Relaxed structures: Pm-3m FeCo(110) on Pnma SrSnO3(001)

4 cells of FeCo(110) on 1 of SrSnO3(001), with [001] along [100]; the film is strained by +1.1% and +1.0% in the plane and −1.2% along its normal. The learned potential PET-MAD placed the film on the substrate, for up to three pairs of terminations. DFT then relaxed up to 6 Å on each side of the interface, with the rest of the substrate held and the rest of the film rigid, and the same atoms of each slab alone.

The interface (24 Co, 24 Fe, 42 O, 14 Sn and 14 Sr atoms), relaxed in r2SCAN+rVV10:
118
Lattice="5.7189 0 0 0 8.081 0 0 0 44.8" pbc="T T F"
O 1.72 4.113 7.096
O 1.72 8.008 7.097
O 5.391 2.02 7.673
Sr 2.829 2.022 7.813
Sr 2.865 6.062 8.016
Sn 0.104 0.051 8.181
Sn 0.104 3.989 8.18
O 5.427 6.061 8.272
O 4.044 0.218 9.234
O 4.045 3.822 9.235
O 1.123 0.256 9.903
O 1.123 3.783 9.902
O 2.738 6.06 10.548
Sn 2.858 -0.001 10.942
Sn 2.857 4.04 10.942
Sr 5.521 2.021 10.996
Sr 0.133 6.061 10.993
O 2.976 2.02 11.33
O 4.475 4.323 12.2
O 4.475 7.799 12.2
O 1.615 4.323 12.575
O 1.615 7.799 12.575
O 0.071 2.02 13.437
Sn 0 0 13.817
Sr 2.712 2.02 13.846
Sn 0 4.04 13.817
Sr 3.007 6.061 13.788
O 5.648 6.061 14.198
O 4.103 0.282 15.059
O 4.103 3.758 15.059
O 1.244 0.282 15.434
O 1.244 3.758 15.434
O 2.789 6.061 16.296
Sr 5.571 2.02 16.647
Sn 2.859 0 16.676
Sn 2.859 4.04 16.676
Sr 0.148 6.061 16.706
O 2.93 2.02 17.057
O 4.475 4.323 17.918
O 4.475 7.799 17.918
O 1.615 4.323 18.293
O 1.615 7.799 18.293
O 0.071 2.02 19.155
Sn 0 0 19.535
Sn 0 4.04 19.535
Sr 3.007 6.061 19.506
Sr 2.712 2.02 19.565
O 5.648 6.061 19.916
O 4.103 0.282 20.778
O 4.103 3.758 20.778
O 1.243 0.232 21.136
O 1.238 3.814 21.14
O 2.955 6.066 22.065
Sr 5.586 2.018 22.309
Sn 2.848 0.002 22.38
Sn 2.847 4.048 22.375
Sr 0.077 6.067 22.484
O 2.863 2.023 22.642
O 4.386 4.174 23.768
O 4.388 7.955 23.767
O 1.554 4.397 23.942
O 1.545 7.726 23.93
O 0.336 2.026 24.674
Sr 2.89 2.06 25.054
Sr 3.031 6.075 25.055
Sn 0.084 0.078 25.341
Sn 0.077 3.983 25.335
O 5.588 6.067 25.64
O 2.908 0.043 26.633
O 2.907 4.081 26.654
Fe 1.41 3.66 27.881
Fe 4.421 3.65 27.862
Co 0.045 5.715 27.902
Fe 1.462 7.718 27.918
Fe 4.37 7.724 27.908
Co 0.055 1.63 27.964
Co 2.913 1.619 28.046
Co 2.906 5.635 28.04
Fe 1.479 1.654 29.916
Fe 4.35 1.656 29.914
Co 0.053 3.672 29.903
Co 2.914 3.663 29.914
Fe 1.47 5.688 29.897
Fe 4.355 5.686 29.894
Co 0.054 7.702 29.907
Co 2.916 7.701 29.92
Co 0.056 1.649 31.903
Co 2.914 1.647 31.902
Fe 1.484 3.675 31.894
Fe 4.346 3.674 31.894
Co 0.054 5.689 31.903
Co 2.915 5.688 31.893
Fe 1.483 7.711 31.899
Fe 4.346 7.712 31.899
Fe 1.485 1.648 33.876
Fe 4.345 1.648 33.876
Co 0.056 3.668 33.876
Co 2.915 3.668 33.876
Fe 1.485 5.689 33.876
Fe 4.345 5.689 33.876
Co 0.056 7.709 33.876
Co 2.915 7.709 33.876
Co 0.056 1.648 35.852
Co 2.915 1.648 35.852
Fe 1.485 3.668 35.852
Fe 4.345 3.668 35.852
Co 0.056 5.689 35.852
Co 2.915 5.689 35.852
Fe 1.485 7.709 35.852
Fe 4.345 7.709 35.852
Fe 1.485 1.648 37.828
Fe 4.345 1.648 37.828
Co 0.056 3.668 37.828
Co 2.915 3.668 37.828
Fe 1.485 5.689 37.828
Fe 4.345 5.689 37.828
Co 0.056 7.709 37.828
Co 2.915 7.709 37.828

The strained slab of Pm-3m FeCo(110) alone (24 Co and 24 Fe atoms), relaxed in r2SCAN+rVV10:
48
Lattice="5.7189 0 0 0 8.081 0 0 0 23.04" pbc="T T F"
Co 0.077 1.676 6.633
Co 2.936 1.676 6.633
Fe 1.507 3.696 6.558
Fe 4.366 3.696 6.558
Co 0.077 5.716 6.633
Co 2.936 5.716 6.633
Fe 1.507 7.736 6.558
Fe 4.366 7.736 6.558
Fe 1.507 1.677 8.521
Fe 4.366 1.677 8.521
Co 0.077 3.697 8.545
Co 2.936 3.697 8.545
Fe 1.507 5.717 8.521
Fe 4.366 5.717 8.521
Co 0.077 7.737 8.545
Co 2.936 7.737 8.545
Co 0.077 1.675 10.532
Co 2.936 1.675 10.532
Fe 1.507 3.695 10.528
Fe 4.366 3.695 10.528
Co 0.077 5.715 10.532
Co 2.936 5.715 10.532
Fe 1.507 7.735 10.528
Fe 4.366 7.735 10.528
Fe 1.507 1.675 12.508
Fe 4.366 1.675 12.508
Co 0.077 3.696 12.508
Co 2.936 3.696 12.508
Fe 1.507 5.716 12.508
Fe 4.366 5.716 12.508
Co 0.077 7.736 12.508
Co 2.936 7.736 12.508
Co 0.077 1.675 14.484
Co 2.936 1.675 14.484
Fe 1.507 3.696 14.484
Fe 4.366 3.696 14.484
Co 0.077 5.716 14.484
Co 2.936 5.716 14.484
Fe 1.507 7.736 14.484
Fe 4.366 7.736 14.484
Fe 1.507 1.675 16.46
Fe 4.366 1.675 16.46
Co 0.077 3.696 16.46
Co 2.936 3.696 16.46
Fe 1.507 5.716 16.46
Fe 4.366 5.716 16.46
Co 0.077 7.736 16.46
Co 2.936 7.736 16.46

The interface (24 Co, 24 Fe, 42 O, 14 Sn and 14 Sr atoms), relaxed in r2SCAN+rVV10:
118
Lattice="5.7189 0 0 0 8.081 0 0 0 44.8" pbc="T T F"
O 3.877 4.15 7.017
O 1.741 7.946 7.119
O 0.167 2.074 7.782
Sr 2.769 2.086 7.915
Sr 2.857 6.077 8.11
Sn 0.165 0.056 8.246
Sn 5.439 4.011 8.207
O 5.6 6.061 8.453
O 4.072 0.272 9.227
O 1.373 3.887 9.517
O 4.222 3.526 9.692
O 1.148 0.187 9.989
O 2.856 6.059 10.637
Sn 2.881 0.006 11.021
Sn 2.849 4.03 11.034
Sr 5.653 2.052 11.054
Sr 0.142 6.07 11.062
O 2.812 2.007 11.446
O 4.475 4.323 12.28
O 4.475 7.799 12.28
O 1.615 4.323 12.655
O 1.615 7.799 12.655
O 0.071 2.02 13.517
Sn 0 0 13.898
Sr 2.712 2.02 13.927
Sn 0 4.04 13.898
Sr 3.007 6.061 13.868
O 5.648 6.061 14.278
O 4.103 0.282 15.14
O 4.103 3.758 15.14
O 1.244 0.282 15.514
O 1.244 3.758 15.514
O 2.789 6.061 16.376
Sr 5.571 2.02 16.727
Sn 2.859 0 16.756
Sn 2.859 4.04 16.756
Sr 0.148 6.061 16.786
O 2.93 2.02 17.137
O 4.475 4.323 17.999
O 4.475 7.799 17.999
O 1.615 4.323 18.373
O 1.615 7.799 18.373
O 0.071 2.02 19.235
Sn 0 0 19.616
Sr 2.712 2.02 19.645
Sn 0 4.04 19.616
Sr 3.007 6.061 19.587
O 5.648 6.061 19.996
O 4.103 0.282 20.858
O 4.103 3.758 20.858
O 1.242 0.232 21.217
O 1.238 3.814 21.221
O 2.953 6.066 22.145
Sr 5.585 2.018 22.388
Sn 2.847 0.002 22.46
Sn 2.847 4.048 22.455
Sr 0.078 6.067 22.563
O 2.865 2.024 22.723
O 4.386 4.176 23.848
O 4.388 7.953 23.847
O 1.555 4.397 24.023
O 1.545 7.726 24.011
O 0.335 2.026 24.753
Sr 2.889 2.06 25.135
Sr 3.031 6.075 25.135
Sn 0.084 0.079 25.42
Sn 0.076 3.983 25.415
O 5.589 6.067 25.722
O 2.905 0.044 26.713
O 2.905 4.082 26.734
Fe 4.419 3.651 27.942
Co 0.052 1.631 28.044
Fe 1.408 3.662 27.961
Co 0.043 5.717 27.982
Fe 1.459 7.719 27.998
Fe 4.367 7.726 27.988
Co 2.91 1.621 28.127
Co 2.903 5.637 28.12
Fe 1.476 1.655 29.996
Fe 4.347 1.657 29.994
Co 0.051 3.674 29.983
Co 2.911 3.665 29.994
Fe 1.467 5.689 29.977
Fe 4.353 5.688 29.974
Co 0.051 7.703 29.987
Co 2.913 7.702 30.001
Co 2.912 1.648 31.982
Co 0.053 1.651 31.984
Fe 1.481 3.676 31.974
Fe 4.343 3.675 31.974
Co 0.051 5.691 31.984
Co 2.912 5.689 31.973
Fe 1.48 7.712 31.979
Fe 4.343 7.713 31.979
Fe 1.483 1.649 33.956
Fe 4.342 1.649 33.956
Co 0.053 3.67 33.956
Co 2.912 3.67 33.956
Fe 1.483 5.69 33.956
Fe 4.342 5.69 33.956
Co 0.053 7.71 33.956
Co 2.912 7.71 33.956
Co 0.053 1.649 35.932
Co 2.912 1.649 35.932
Fe 1.483 3.67 35.932
Fe 4.342 3.67 35.932
Co 0.053 5.69 35.932
Co 2.912 5.69 35.932
Fe 1.483 7.71 35.932
Fe 4.342 7.71 35.932
Fe 1.483 1.649 37.908
Fe 4.342 1.649 37.908
Co 0.053 3.67 37.908
Co 2.912 3.67 37.908
Fe 1.483 5.69 37.908
Fe 4.342 5.69 37.908
Co 0.053 7.71 37.908
Co 2.912 7.71 37.908
